Crystal record: BeTl2PbTe4 (Fmm2)

BeTl2PbTe4 was built from BeTl2GeTe4 (I-42m; itself a constructed crystal) by rearranging the Be and Ge atoms into a pattern of space group Fmm2, then replacing Ge by Pb.

The geometry is from r2SCAN (VASP, 500 eV cutoff) under symmetry constraints. Values from PBEsol (GPAW) and the machine-learned potential PET-OMat-S follow a separate relaxation.

Computing times, on virtual CPUs of a shared Intel Xeon server
Method | k-points | One run
r2SCAN (VASP) | 4×4×4 | not given
PBEsol (GPAW) | 4×4×4 | 8.7 min on 8 CPUs
HSE06 (VASP) | 2×2×2 | not given
HSEsol (VASP) | 2×2×2 | not given
PET-OMat-S | n/a | under 1 s on 1 CPU
One run is the wall time to compute the 24-atom cell from scratch, at fixed geometry with those k-points, plus any analysis of its bands, orbitals and charges, which differs between methods.

A machine-learned potential finds that this structure, once disturbed, distorts and gains at least 20 meV per atom. The density of states is a broadened average over interpolated bands, and can be 20% or more from the value at the Fermi level itself.

Method | Formation energy (eV/atom) | Volume per atom (Å³) | Density of states within 0.4 eV of E_F (states/eV per atom)
r2SCAN | −0.260 | 32.09 | 0.35
PBEsol | −0.145 | 29.39 | 0.37
PET-OMat-S | −0.205 | 32.67 | n/a

It has no band gap in r2SCAN, and the states at the Fermi level are mainly Te p.

At 0 K, PET-OMat-S finds a vibration that is very soft or unstable.

data_BeTl2PbTe4
_symmetry_space_group_name_H-M 'Fmm2'
_symmetry_Int_Tables_number 42
_cell_length_a 11.946
_cell_length_b 12.236
_cell_length_c 21.076
_cell_angle_alpha 90
_cell_angle_beta 90
_cell_angle_gamma 90
loop_
_atom_site_label
_atom_site_fract_x
_atom_site_fract_y
_atom_site_fract_z
Be1 0 0 0.0079
Be2 0 0 0.6733
Pb1 0 0 0.3264
Be3 0 0 0.155
Pb2 0 0 0.8383
Pb3 0 0 0.5063
Te1 0.1705 0 0.2268
Te2 0.3288 0 0.4345
Te3 0.3287 0 0.1053
Te4 0 0.159 0.0815
Te5 0 0.3318 0.2427
Te6 0 0.1858 0.4159
Tl1 0.25 0.25 0.0022
Tl2 0.25 0.25 0.1613
Tl3 0.25 0.25 0.3262